Relaxed structures from a DFT study of Ti at the Σ3 (111)[1-10] symmetric tilt grain boundary in bcc Mo

They can include metastable forms and reference structures, such as a clean host or a free molecule. Learned potentials proposed many of the starting structures, and made any amorphous part.

A periodic cell (Mo119Ti), relaxed in r2SCAN with the first 20 atoms held:
120
Lattice="8.9117 0 0 4.4559 7.7178 0 0 0 27.8113" pbc="T T T"
Mo 3.343 1.931 0.007
Mo 7.799 1.931 0.007
Mo 5.571 5.79 0.007
Mo 10.027 5.79 0.007
Mo 1.059 0.777 1.217
Mo 5.514 0.777 1.217
Mo 3.287 4.636 1.217
Mo 7.742 4.636 1.217
Mo 5.517 3.34 1.918
Mo 9.973 3.34 1.918
Mo 7.745 7.199 1.918
Mo 12.201 7.199 1.918
Mo 5.622 3.091 25.906
Mo 10.078 3.091 25.906
Mo 7.85 6.95 25.906
Mo 12.306 6.95 25.906
Mo 1.17 0.511 26.603
Mo 5.626 0.511 26.603
Mo 3.398 4.37 26.603
Mo 7.854 4.37 26.603
Mo 3.284 2.067 2.859
Mo 7.739 2.066 2.859
Mo 5.512 5.925 2.859
Mo 9.968 5.925 2.859
Mo 1.059 0.775 3.789
Mo 5.515 0.775 3.79
Mo 3.287 4.634 3.79
Mo 7.743 4.634 3.79
Mo 5.511 3.356 4.681
Mo 9.967 3.356 4.681
Mo 7.739 7.215 4.681
Mo 12.195 7.215 4.681
Mo 3.283 2.068 5.582
Mo 7.737 2.068 5.582
Mo 5.51 5.927 5.582
Mo 9.966 5.927 5.584
Mo 1.054 0.784 6.504
Mo 5.51 0.784 6.505
Mo 3.282 4.643 6.504
Mo 7.738 4.643 6.504
Mo 5.509 3.359 7.41
Mo 9.965 3.358 7.408
Mo 7.736 7.218 7.41
Mo 12.194 7.218 7.409
Mo 3.282 2.077 8.329
Mo 7.735 2.077 8.329
Mo 5.509 5.934 8.329
Mo 9.964 5.936 8.33
Mo 1.052 0.789 9.231
Mo 5.506 0.787 9.234
Mo 3.276 4.651 9.234
Mo 7.738 4.652 9.234
Mo 5.51 3.353 10.127
Mo 9.966 3.357 10.119
Mo 7.741 7.212 10.125
Mo 12.191 7.212 10.124
Mo 7.728 2.083 11.049
Mo 3.284 2.081 11.052
Mo 5.508 5.935 11.05
Mo 9.962 5.942 11.075
Mo 1.056 0.783 11.972
Mo 5.511 0.777 12.013
Mo 3.277 4.644 12.004
Mo 7.745 4.645 12.005
Mo 9.961 3.338 12.673
Mo 5.506 3.366 12.685
Mo 7.71 7.231 12.697
Mo 12.216 7.234 12.688
Mo 3.34 1.935 13.933
Mo 7.793 1.934 13.93
Mo 5.564 5.776 13.929
Mo 10.03 5.776 13.97
Mo 5.628 3.063 15.102
Mo 10.088 3.126 15.099
Mo 7.908 6.895 15.105
Mo 12.262 6.894 15.102
Ti 1.178 0.484 15.689
Mo 5.627 0.511 15.844
Mo 3.405 4.358 15.847
Mo 7.847 4.356 15.845
Mo 3.411 1.787 16.768
Mo 7.85 1.786 16.762
Mo 5.63 5.628 16.771
Mo 10.088 5.635 16.801
Mo 10.082 3.044 17.679
Mo 5.628 3.074 17.697
Mo 7.836 6.945 17.69
Mo 12.332 6.947 17.686
Mo 1.175 0.494 18.607
Mo 5.631 0.494 18.594
Mo 3.401 4.354 18.597
Mo 7.86 4.354 18.596
Mo 3.406 1.788 19.49
Mo 7.854 1.788 19.489
Mo 5.63 5.638 19.49
Mo 10.087 5.64 19.485
Mo 5.629 3.072 20.411
Mo 10.085 3.077 20.414
Mo 7.863 6.927 20.415
Mo 12.307 6.927 20.414
Mo 1.174 0.498 21.3
Mo 5.629 0.496 21.315
Mo 3.399 4.36 21.316
Mo 7.859 4.36 21.316
Mo 3.4 1.783 22.236
Mo 7.858 1.783 22.235
Mo 5.629 5.646 22.237
Mo 10.085 5.643 22.241
Mo 5.629 3.073 23.139
Mo 10.085 3.069 23.135
Mo 7.854 6.934 23.135
Mo 12.316 6.935 23.135
Mo 1.17 0.511 24.036
Mo 5.626 0.512 24.033
Mo 3.398 4.369 24.033
Mo 7.854 4.369 24.032
Mo 3.4 1.79 24.962
Mo 7.856 1.79 24.961
Mo 5.628 5.649 24.962
Mo 10.084 5.649 24.958

A periodic cell (Mo119Ti), relaxed in r2SCAN with the first 20 atoms held:
120
Lattice="8.9117 0 0 4.4559 7.7178 0 0 0 27.8113" pbc="T T T"
Mo 3.343 1.931 0.007
Mo 7.799 1.931 0.007
Mo 5.571 5.79 0.007
Mo 10.027 5.79 0.007
Mo 1.059 0.777 1.217
Mo 5.514 0.777 1.217
Mo 3.287 4.636 1.217
Mo 7.742 4.636 1.217
Mo 5.517 3.34 1.918
Mo 9.973 3.34 1.918
Mo 7.745 7.199 1.918
Mo 12.201 7.199 1.918
Mo 5.622 3.091 25.906
Mo 10.078 3.091 25.906
Mo 7.85 6.95 25.906
Mo 12.306 6.95 25.906
Mo 1.17 0.511 26.603
Mo 5.626 0.511 26.603
Mo 3.398 4.37 26.603
Mo 7.854 4.37 26.603
Mo 3.283 2.066 2.861
Mo 7.739 2.066 2.861
Mo 5.511 5.925 2.861
Mo 9.967 5.925 2.865
Mo 1.058 0.774 3.786
Mo 5.514 0.775 3.789
Mo 3.286 4.634 3.79
Mo 7.741 4.634 3.79
Mo 5.51 3.356 4.684
Mo 9.966 3.352 4.686
Mo 7.734 7.217 4.688
Mo 12.197 7.216 4.688
Mo 3.279 2.067 5.586
Mo 7.737 2.067 5.586
Mo 5.508 5.928 5.586
Mo 9.964 5.926 5.58
Mo 1.051 0.785 6.521
Mo 5.508 0.781 6.506
Mo 3.276 4.643 6.507
Mo 7.738 4.643 6.507
Mo 5.506 3.357 7.411
Mo 9.962 3.364 7.408
Mo 7.739 7.213 7.408
Mo 12.185 7.213 7.408
Mo 3.283 2.077 8.332
Mo 7.728 2.077 8.332
Mo 5.506 5.929 8.332
Mo 9.96 5.937 8.337
Mo 1.048 0.788 9.216
Mo 5.503 0.787 9.226
Mo 3.275 4.648 9.228
Mo 7.732 4.649 9.227
Mo 9.962 3.331 10.132
Mo 5.506 3.354 10.125
Mo 7.707 7.225 10.143
Mo 12.214 7.223 10.139
Mo 9.957 5.937 11.021
Mo 3.285 2.08 11.054
Mo 7.721 2.08 11.05
Mo 5.503 5.925 11.062
Mo 5.507 0.785 11.974
Mo 3.287 4.634 11.981
Mo 7.726 4.634 11.979
Ti 1.043 0.799 12.134
Mo 5.501 3.358 12.718
Mo 9.958 3.417 12.717
Mo 7.783 7.19 12.719
Mo 12.133 7.189 12.719
Mo 3.346 1.923 13.894
Mo 7.786 1.926 13.896
Mo 5.571 5.777 13.898
Mo 10.02 5.799 13.855
Mo 10.088 3.039 15.122
Mo 5.636 3.062 15.135
Mo 7.839 6.935 15.144
Mo 12.344 6.938 15.135
Mo 5.631 0.495 15.818
Mo 3.398 4.363 15.811
Mo 7.865 4.364 15.816
Mo 1.176 0.502 15.851
Mo 10.094 5.637 16.746
Mo 3.41 1.783 16.771
Mo 7.86 1.783 16.772
Mo 5.635 5.63 16.773
Mo 5.63 3.075 17.695
Mo 10.087 3.079 17.697
Mo 7.861 6.932 17.702
Mo 12.312 6.932 17.699
Mo 1.178 0.496 18.591
Mo 5.635 0.491 18.588
Mo 3.404 4.355 18.588
Mo 7.866 4.355 18.588
Mo 3.406 1.787 19.492
Mo 7.86 1.787 19.492
Mo 5.633 5.643 19.492
Mo 10.089 5.645 19.491
Mo 5.632 3.072 20.411
Mo 10.088 3.071 20.412
Mo 7.859 6.932 20.413
Mo 12.317 6.932 20.413
Mo 1.175 0.5 21.318
Mo 5.631 0.5 21.317
Mo 3.403 4.359 21.317
Mo 7.859 4.36 21.317
Mo 3.403 1.785 22.239
Mo 7.859 1.785 22.239
Mo 5.631 5.643 22.24
Mo 10.087 5.644 22.237
Mo 5.63 3.074 23.14
Mo 10.086 3.074 23.141
Mo 7.858 6.933 23.142
Mo 12.314 6.933 23.142
Mo 1.171 0.511 24.033
Mo 5.627 0.51 24.032
Mo 3.399 4.37 24.033
Mo 7.855 4.37 24.033
Mo 3.401 1.79 24.963
Mo 7.856 1.791 24.963
Mo 5.628 5.649 24.963
Mo 10.084 5.649 24.963

A periodic cell (Mo119Ti), relaxed in r2SCAN with the first 20 atoms held:
120
Lattice="8.9117 0 0 4.4559 7.7178 0 0 0 27.8113" pbc="T T T"
Mo 3.343 1.931 0.007
Mo 7.799 1.931 0.007
Mo 5.571 5.79 0.007
Mo 10.027 5.79 0.007
Mo 1.059 0.777 1.217
Mo 5.514 0.777 1.217
Mo 3.287 4.636 1.217
Mo 7.742 4.636 1.217
Mo 5.517 3.34 1.918
Mo 9.973 3.34 1.918
Mo 7.745 7.199 1.918
Mo 12.201 7.199 1.918
Mo 5.622 3.091 25.906
Mo 10.078 3.091 25.906
Mo 7.85 6.95 25.906
Mo 12.306 6.95 25.906
Mo 1.17 0.511 26.603
Mo 5.626 0.511 26.603
Mo 3.398 4.37 26.603
Mo 7.854 4.37 26.603
Mo 3.285 2.063 2.86
Mo 7.74 2.063 2.859
Mo 5.513 5.923 2.86
Mo 9.969 5.923 2.859
Mo 1.061 0.77 3.788
Mo 5.516 0.77 3.788
Mo 3.288 4.63 3.788
Mo 7.744 4.63 3.789
Mo 5.513 3.35 4.681
Mo 9.969 3.35 4.681
Mo 7.741 7.209 4.682
Mo 12.197 7.209 4.683
Mo 3.284 2.061 5.58
Mo 7.741 2.06 5.581
Mo 5.512 5.919 5.581
Mo 9.969 5.919 5.581
Mo 1.059 0.776 6.506
Mo 5.511 0.776 6.506
Mo 3.285 4.631 6.505
Mo 7.741 4.633 6.504
Mo 5.514 3.348 7.407
Mo 9.968 3.347 7.407
Mo 7.741 7.206 7.405
Mo 12.197 7.206 7.406
Mo 3.285 2.063 8.336
Mo 7.741 2.063 8.327
Mo 5.512 5.923 8.327
Mo 9.969 5.922 8.327
Mo 1.054 0.774 9.227
Mo 5.513 0.774 9.227
Mo 3.284 4.636 9.228
Mo 7.739 4.635 9.232
Mo 5.518 3.341 10.122
Mo 9.967 3.341 10.124
Mo 7.743 7.195 10.12
Mo 12.198 7.201 10.126
Mo 7.741 2.056 11.046
Mo 5.504 5.923 11.046
Mo 9.977 5.922 11.046
Mo 3.285 2.06 11.053
Mo 1.066 0.768 11.994
Mo 5.509 0.769 11.997
Mo 3.288 4.622 11.99
Mo 7.745 4.62 11.988
Mo 5.528 3.354 12.697
Mo 9.957 3.35 12.705
Mo 7.741 7.171 12.682
Mo 12.197 7.202 12.696
Ti 3.341 1.925 13.913
Mo 7.797 1.914 13.908
Mo 5.558 5.794 13.918
Mo 10.038 5.794 13.914
Mo 5.645 3.094 15.128
Mo 10.057 3.099 15.137
Mo 7.855 6.928 15.115
Mo 12.311 6.943 15.124
Mo 1.173 0.521 15.83
Mo 5.622 0.519 15.833
Mo 3.396 4.368 15.824
Mo 7.85 4.378 15.835
Mo 3.399 1.797 16.77
Mo 7.854 1.788 16.776
Mo 5.622 5.659 16.777
Mo 10.089 5.661 16.777
Mo 5.627 3.091 17.701
Mo 10.077 3.091 17.702
Mo 7.852 6.944 17.699
Mo 12.31 6.945 17.697
Mo 1.17 0.509 18.595
Mo 5.63 0.508 18.595
Mo 3.4 4.37 18.597
Mo 7.856 4.367 18.591
Mo 3.4 1.797 19.485
Mo 7.855 1.797 19.495
Mo 5.628 5.657 19.495
Mo 10.084 5.657 19.495
Mo 5.627 3.082 20.416
Mo 10.082 3.083 20.416
Mo 7.855 6.941 20.415
Mo 12.31 6.942 20.416
Mo 1.174 0.51 21.316
Mo 5.625 0.51 21.317
Mo 3.4 4.365 21.316
Mo 7.855 4.368 21.318
Mo 3.4 1.792 22.242
Mo 7.856 1.792 22.241
Mo 5.628 5.651 22.241
Mo 10.084 5.651 22.241
Mo 5.628 3.08 23.141
Mo 10.084 3.08 23.141
Mo 7.856 6.938 23.141
Mo 12.312 6.938 23.139
Mo 1.169 0.515 24.035
Mo 5.625 0.515 24.035
Mo 3.397 4.375 24.035
Mo 7.853 4.374 24.033
Mo 3.399 1.793 24.963
Mo 7.855 1.792 24.963
Mo 5.627 5.652 24.963
Mo 10.083 5.652 24.963

A periodic cell (Mo119Ti), relaxed in r2SCAN with the first 20 atoms held:
120
Lattice="8.9117 0 0 4.4559 7.7178 0 0 0 27.8113" pbc="T T T"
Mo 3.343 1.931 0.007
Mo 7.799 1.931 0.007
Mo 5.571 5.79 0.007
Mo 10.027 5.79 0.007
Mo 1.059 0.777 1.217
Mo 5.514 0.777 1.217
Mo 3.287 4.636 1.217
Mo 7.742 4.636 1.217
Mo 5.517 3.34 1.918
Mo 9.973 3.34 1.918
Mo 7.745 7.199 1.918
Mo 12.201 7.199 1.918
Mo 5.622 3.091 25.906
Mo 10.078 3.091 25.906
Mo 7.85 6.95 25.906
Mo 12.306 6.95 25.906
Mo 1.17 0.511 26.603
Mo 5.626 0.511 26.603
Mo 3.398 4.37 26.603
Mo 7.854 4.37 26.603
Mo 3.284 2.066 2.857
Mo 7.74 2.066 2.859
Mo 5.512 5.924 2.858
Mo 9.968 5.924 2.858
Mo 1.062 0.775 3.792
Mo 5.514 0.775 3.792
Mo 3.288 4.63 3.792
Mo 7.744 4.632 3.791
Mo 5.513 3.353 4.684
Mo 9.968 3.353 4.684
Mo 7.741 7.214 4.684
Mo 12.197 7.213 4.68
Mo 3.284 2.066 5.595
Mo 7.74 2.064 5.583
Mo 5.511 5.926 5.583
Mo 9.969 5.926 5.583
Mo 1.054 0.78 6.503
Mo 5.514 0.78 6.503
Mo 3.284 4.642 6.502
Mo 7.74 4.64 6.51
Mo 5.518 3.359 7.41
Mo 9.962 3.359 7.41
Mo 7.74 7.207 7.412
Mo 12.196 7.213 7.408
Mo 3.284 2.071 8.318
Mo 7.74 2.066 8.326
Mo 5.507 5.934 8.326
Mo 9.972 5.934 8.326
Mo 1.063 0.789 9.236
Mo 5.504 0.79 9.236
Mo 3.283 4.635 9.237
Mo 7.739 4.644 9.245
Mo 5.525 3.358 10.12
Mo 9.959 3.357 10.118
Mo 7.741 7.194 10.121
Mo 12.198 7.209 10.113
Ti 3.285 2.068 11.059
Mo 7.739 2.08 11.061
Mo 5.515 5.931 11.06
Mo 9.963 5.932 11.059
Mo 1.044 0.773 11.996
Mo 5.53 0.772 11.997
Mo 7.742 4.638 12.027
Mo 3.286 4.652 11.993
Mo 5.493 3.347 12.694
Mo 9.985 3.349 12.689
Mo 7.74 7.233 12.699
Mo 12.195 7.215 12.675
Mo 3.342 1.928 13.917
Mo 7.8 1.93 13.939
Mo 5.571 5.783 13.929
Mo 10.027 5.782 13.931
Mo 5.644 3.073 15.12
Mo 10.074 3.075 15.118
Mo 7.859 6.919 15.121
Mo 12.313 6.932 15.099
Mo 1.174 0.507 15.828
Mo 5.626 0.506 15.831
Mo 3.4 4.363 15.822
Mo 7.856 4.365 15.847
Mo 3.403 1.786 16.759
Mo 7.86 1.78 16.772
Mo 5.627 5.645 16.768
Mo 10.092 5.645 16.769
Mo 5.626 3.079 17.697
Mo 10.085 3.078 17.697
Mo 7.856 6.939 17.699
Mo 12.312 6.937 17.691
Mo 1.178 0.5 18.589
Mo 5.629 0.5 18.588
Mo 3.404 4.357 18.588
Mo 7.859 4.359 18.589
Mo 3.402 1.79 19.491
Mo 7.858 1.788 19.491
Mo 5.629 5.648 19.491
Mo 10.087 5.648 19.491
Mo 5.63 3.076 20.413
Mo 10.085 3.076 20.412
Mo 7.857 6.934 20.413
Mo 12.313 6.935 20.411
Mo 1.173 0.503 21.317
Mo 5.629 0.503 21.317
Mo 3.401 4.362 21.317
Mo 7.857 4.362 21.318
Mo 3.401 1.788 22.237
Mo 7.857 1.787 22.238
Mo 5.629 5.646 22.238
Mo 10.085 5.646 22.238
Mo 5.629 3.076 23.141
Mo 10.085 3.076 23.141
Mo 7.857 6.935 23.141
Mo 12.313 6.935 23.141
Mo 1.17 0.513 24.032
Mo 5.626 0.513 24.031
Mo 3.398 4.372 24.032
Mo 7.854 4.372 24.032
Mo 3.4 1.791 24.964
Mo 7.856 1.791 24.964
Mo 5.628 5.65 24.964
Mo 10.084 5.65 24.964

A periodic cell (Mo119Ti), relaxed in r2SCAN with the first 20 atoms held:
120
Lattice="8.9117 0 0 4.4559 7.7178 0 0 0 27.8113" pbc="T T T"
Mo 3.343 1.931 0.007
Mo 7.799 1.931 0.007
Mo 5.571 5.79 0.007
Mo 10.027 5.79 0.007
Mo 1.059 0.777 1.217
Mo 5.514 0.777 1.217
Mo 3.287 4.636 1.217
Mo 7.742 4.636 1.217
Mo 5.517 3.34 1.918
Mo 9.973 3.34 1.918
Mo 7.745 7.199 1.918
Mo 12.201 7.199 1.918
Mo 5.622 3.091 25.906
Mo 10.078 3.091 25.906
Mo 7.85 6.95 25.906
Mo 12.306 6.95 25.906
Mo 1.17 0.511 26.603
Mo 5.626 0.511 26.603
Mo 3.398 4.37 26.603
Mo 7.854 4.37 26.603
Mo 3.284 2.065 2.858
Mo 7.74 2.065 2.858
Mo 5.512 5.924 2.859
Mo 9.968 5.924 2.859
Mo 1.06 0.773 3.791
Mo 5.515 0.772 3.791
Mo 3.288 4.632 3.791
Mo 7.744 4.631 3.791
Mo 5.512 3.353 4.681
Mo 9.968 3.353 4.681
Mo 7.74 7.212 4.681
Mo 12.196 7.212 4.681
Mo 3.283 2.064 5.584
Mo 7.739 2.064 5.583
Mo 5.511 5.923 5.583
Mo 9.967 5.923 5.583
Mo 1.055 0.779 6.504
Mo 5.511 0.779 6.504
Mo 3.283 4.638 6.504
Mo 7.739 4.638 6.504
Mo 5.511 3.354 7.409
Mo 9.966 3.354 7.409
Mo 7.739 7.212 7.41
Mo 12.195 7.212 7.411
Mo 3.282 2.07 8.33
Mo 7.737 2.07 8.33
Mo 5.509 5.93 8.33
Mo 9.966 5.93 8.33
Mo 1.054 0.785 9.234
Mo 5.507 0.785 9.234
Mo 3.28 4.641 9.234
Mo 7.737 4.642 9.234
Mo 5.511 3.347 10.125
Mo 9.968 3.347 10.124
Mo 7.74 7.208 10.126
Mo 12.195 7.207 10.131
Mo 3.281 2.071 11.063
Mo 7.736 2.067 11.054
Mo 5.505 5.933 11.051
Mo 9.968 5.934 11.053
Mo 1.059 0.775 11.996
Mo 5.511 0.775 12
Mo 3.284 4.632 11.992
Mo 7.741 4.633 11.976
Mo 5.517 3.362 12.699
Mo 9.956 3.36 12.699
Mo 7.735 7.2 12.701
Mo 12.194 7.211 12.72
Mo 3.342 1.927 13.909
Mo 7.797 1.93 13.898
Mo 5.573 5.787 13.891
Mo 10.023 5.788 13.895
Mo 5.616 3.063 15.125
Mo 10.105 3.064 15.123
Mo 12.316 6.932 15.145
Mo 7.862 6.951 15.132
Mo 1.163 0.499 15.827
Mo 5.641 0.501 15.829
Mo 3.403 4.385 15.827
Mo 7.858 4.366 15.797
Ti 3.404 1.793 16.765
Mo 7.862 1.792 16.762
Mo 5.638 5.643 16.763
Mo 10.086 5.643 16.763
Mo 5.642 3.087 17.703
Mo 10.072 3.087 17.702
Mo 7.857 6.926 17.704
Mo 12.313 6.941 17.709
Mo 1.184 0.506 18.587
Mo 5.624 0.507 18.587
Mo 3.405 4.354 18.586
Mo 7.861 4.361 18.578
Mo 3.404 1.791 19.504
Mo 7.86 1.786 19.495
Mo 5.627 5.653 19.495
Mo 10.093 5.653 19.495
Mo 5.636 3.081 20.412
Mo 10.081 3.081 20.411
Mo 7.858 6.929 20.412
Mo 12.314 6.937 20.413
Mo 1.172 0.503 21.319
Mo 5.632 0.503 21.32
Mo 3.402 4.365 21.319
Mo 7.858 4.363 21.311
Mo 3.402 1.788 22.227
Mo 7.858 1.787 22.239
Mo 5.628 5.648 22.238
Mo 10.088 5.648 22.238
Mo 5.629 3.076 23.138
Mo 10.085 3.076 23.138
Mo 7.857 6.936 23.139
Mo 12.313 6.935 23.142
Mo 1.173 0.515 24.03
Mo 5.624 0.515 24.03
Mo 3.398 4.369 24.03
Mo 7.854 4.373 24.032
Mo 3.4 1.791 24.966
Mo 7.856 1.791 24.964
Mo 5.628 5.65 24.964
Mo 10.084 5.65 24.964

A periodic cell (Mo119Ti), relaxed in r2SCAN with the first 20 atoms held:
120
Lattice="8.9117 0 0 4.4559 7.7178 0 0 0 27.8113" pbc="T T T"
Mo 3.343 1.931 0.007
Mo 7.799 1.931 0.007
Mo 5.571 5.79 0.007
Mo 10.027 5.79 0.007
Mo 1.059 0.777 1.217
Mo 5.514 0.777 1.217
Mo 3.287 4.636 1.217
Mo 7.742 4.636 1.217
Mo 5.517 3.34 1.918
Mo 9.973 3.34 1.918
Mo 7.745 7.199 1.918
Mo 12.201 7.199 1.918
Mo 5.622 3.091 25.906
Mo 10.078 3.091 25.906
Mo 7.85 6.95 25.906
Mo 12.306 6.95 25.906
Mo 1.17 0.511 26.603
Mo 5.626 0.511 26.603
Mo 3.398 4.37 26.603
Mo 7.854 4.37 26.603
Mo 3.285 2.065 2.859
Mo 7.741 2.064 2.859
Mo 5.513 5.923 2.859
Mo 9.969 5.923 2.858
Mo 1.061 0.771 3.791
Mo 5.517 0.771 3.791
Mo 3.289 4.631 3.791
Mo 7.745 4.631 3.791
Mo 5.514 3.352 4.681
Mo 9.97 3.352 4.681
Mo 7.742 7.211 4.681
Mo 12.197 7.211 4.681
Mo 3.286 2.063 5.583
Mo 7.741 2.063 5.583
Mo 5.513 5.921 5.583
Mo 9.969 5.921 5.583
Mo 1.058 0.778 6.504
Mo 5.514 0.778 6.504
Mo 3.286 4.636 6.504
Mo 7.742 4.636 6.504
Mo 5.514 3.351 7.411
Mo 9.97 3.351 7.41
Mo 7.742 7.21 7.41
Mo 12.198 7.21 7.41
Mo 3.286 2.067 8.329
Mo 7.742 2.067 8.33
Mo 5.514 5.927 8.329
Mo 9.97 5.927 8.331
Mo 1.057 0.781 9.234
Mo 5.513 0.78 9.233
Mo 3.285 4.64 9.234
Mo 7.741 4.64 9.234
Mo 5.516 3.345 10.123
Mo 9.972 3.345 10.123
Mo 7.744 7.203 10.123
Mo 12.201 7.203 10.123
Mo 3.289 2.069 11.058
Mo 7.74 2.069 11.057
Mo 5.515 5.924 11.058
Mo 9.971 5.927 11.058
Mo 1.064 0.769 11.994
Mo 5.519 0.772 12
Mo 3.293 4.627 12
Mo 7.746 4.627 12
Mo 5.516 3.349 12.699
Mo 9.972 3.344 12.686
Mo 7.743 7.208 12.688
Mo 12.202 7.209 12.687
Mo 3.341 1.927 13.923
Mo 7.799 1.927 13.924
Mo 5.571 5.793 13.921
Mo 10.027 5.785 13.93
Mo 5.624 3.083 15.117
Mo 10.081 3.09 15.108
Mo 7.861 6.936 15.109
Mo 12.3 6.936 15.109
Mo 1.167 0.514 15.835
Mo 5.623 0.528 15.841
Mo 3.405 4.37 15.84
Mo 7.84 4.369 15.839
Mo 3.385 1.787 16.759
Mo 7.867 1.787 16.759
Mo 5.626 5.668 16.76
Mo 10.082 5.651 16.76
Ti 5.626 3.081 17.693
Mo 10.079 3.084 17.695
Mo 7.852 6.944 17.696
Mo 12.308 6.945 17.695
Mo 1.172 0.506 18.593
Mo 5.627 0.49 18.598
Mo 3.387 4.373 18.597
Mo 7.868 4.373 18.598
Mo 3.406 1.799 19.483
Mo 7.848 1.798 19.485
Mo 5.627 5.645 19.48
Mo 10.083 5.653 19.481
Mo 5.627 3.08 20.429
Mo 10.082 3.074 20.417
Mo 7.848 6.942 20.418
Mo 12.316 6.942 20.418
Mo 1.171 0.506 21.313
Mo 5.627 0.501 21.313
Mo 3.394 4.368 21.313
Mo 7.859 4.368 21.313
Mo 3.397 1.789 22.24
Mo 7.858 1.789 22.239
Mo 10.083 5.649 22.234
Mo 5.627 5.652 22.239
Mo 5.627 3.078 23.125
Mo 10.083 3.077 23.137
Mo 7.855 6.937 23.137
Mo 12.312 6.937 23.137
Mo 1.168 0.514 24.032
Mo 5.625 0.515 24.032
Mo 3.397 4.373 24.031
Mo 7.852 4.373 24.031
Mo 3.401 1.793 24.959
Mo 7.854 1.793 24.959
Mo 5.627 5.648 24.959
Mo 10.083 5.651 24.96

A periodic cell (Mo119Ti), relaxed in r2SCAN with the first 20 atoms held:
120
Lattice="8.9117 0 0 4.4559 7.7178 0 0 0 27.8113" pbc="T T T"
Mo 3.343 1.931 0.007
Mo 7.799 1.931 0.007
Mo 5.571 5.79 0.007
Mo 10.027 5.79 0.007
Mo 1.059 0.777 1.217
Mo 5.514 0.777 1.217
Mo 3.287 4.636 1.217
Mo 7.742 4.636 1.217
Mo 5.517 3.34 1.918
Mo 9.973 3.34 1.918
Mo 7.745 7.199 1.918
Mo 12.201 7.199 1.918
Mo 5.622 3.091 25.906
Mo 10.078 3.091 25.906
Mo 7.85 6.95 25.906
Mo 12.306 6.95 25.906
Mo 1.17 0.511 26.603
Mo 5.626 0.511 26.603
Mo 3.398 4.37 26.603
Mo 7.854 4.37 26.603
Mo 3.284 2.066 2.858
Mo 7.74 2.065 2.858
Mo 5.511 5.924 2.858
Mo 9.968 5.924 2.859
Mo 1.059 0.773 3.793
Mo 5.515 0.773 3.792
Mo 3.287 4.632 3.792
Mo 7.743 4.632 3.792
Mo 5.511 3.353 4.681
Mo 9.967 3.354 4.683
Mo 7.739 7.212 4.682
Mo 12.195 7.212 4.683
Mo 3.284 2.066 5.588
Mo 7.735 2.066 5.587
Mo 5.51 5.922 5.588
Mo 9.966 5.924 5.587
Mo 1.054 0.78 6.505
Mo 5.509 0.78 6.508
Mo 3.282 4.638 6.508
Mo 7.737 4.638 6.508
Mo 5.509 3.354 7.422
Mo 9.965 3.352 7.412
Mo 7.736 7.214 7.413
Mo 12.194 7.214 7.412
Mo 3.278 2.07 8.33
Mo 7.738 2.07 8.33
Mo 5.508 5.933 8.33
Mo 9.964 5.93 8.339
Mo 1.051 0.783 9.239
Mo 5.506 0.777 9.238
Mo 3.273 4.647 9.237
Mo 7.74 4.647 9.237
Mo 5.509 3.348 10.118
Mo 9.965 3.337 10.122
Mo 7.729 7.214 10.124
Mo 12.202 7.215 10.123
Mo 3.287 2.075 11.071
Mo 7.728 2.075 11.069
Mo 5.507 5.92 11.073
Mo 9.963 5.93 11.066
Mo 1.054 0.775 12
Mo 5.508 0.768 11.993
Mo 3.273 4.643 11.981
Mo 7.744 4.643 11.986
Ti 5.502 3.362 12.685
Mo 9.961 3.358 12.701
Mo 7.738 7.211 12.709
Mo 12.186 7.212 12.705
Mo 3.322 1.916 13.922
Mo 7.808 1.919 13.919
Mo 5.567 5.818 13.931
Mo 10.023 5.79 13.902
Mo 5.63 3.067 15.081
Mo 10.087 3.075 15.121
Mo 7.857 6.931 15.13
Mo 12.315 6.929 15.126
Mo 1.172 0.509 15.83
Mo 5.627 0.498 15.812
Mo 3.399 4.366 15.808
Mo 7.859 4.368 15.809
Mo 3.403 1.786 16.764
Mo 7.862 1.784 16.763
Mo 5.631 5.64 16.763
Mo 10.088 5.643 16.766
Mo 5.627 3.079 17.658
Mo 10.084 3.079 17.695
Mo 7.855 6.937 17.696
Mo 12.313 6.937 17.695
Mo 1.176 0.499 18.587
Mo 5.632 0.501 18.583
Mo 3.405 4.357 18.584
Mo 7.859 4.356 18.583
Mo 3.409 1.792 19.483
Mo 7.853 1.792 19.483
Mo 5.631 5.641 19.483
Mo 10.087 5.648 19.488
Mo 5.63 3.075 20.41
Mo 10.085 3.075 20.409
Mo 7.858 6.934 20.408
Mo 12.314 6.934 20.409
Mo 1.173 0.503 21.311
Mo 5.63 0.502 21.313
Mo 3.401 4.361 21.312
Mo 7.858 4.361 21.312
Mo 3.401 1.787 22.236
Mo 7.858 1.787 22.236
Mo 5.629 5.646 22.235
Mo 10.085 5.646 22.235
Mo 5.629 3.076 23.135
Mo 10.085 3.076 23.137
Mo 7.857 6.934 23.137
Mo 12.313 6.934 23.137
Mo 1.17 0.512 24.031
Mo 5.626 0.512 24.031
Mo 3.399 4.372 24.031
Mo 7.854 4.371 24.031
Mo 3.4 1.791 24.96
Mo 7.856 1.791 24.96
Mo 5.628 5.65 24.961
Mo 10.084 5.65 24.961
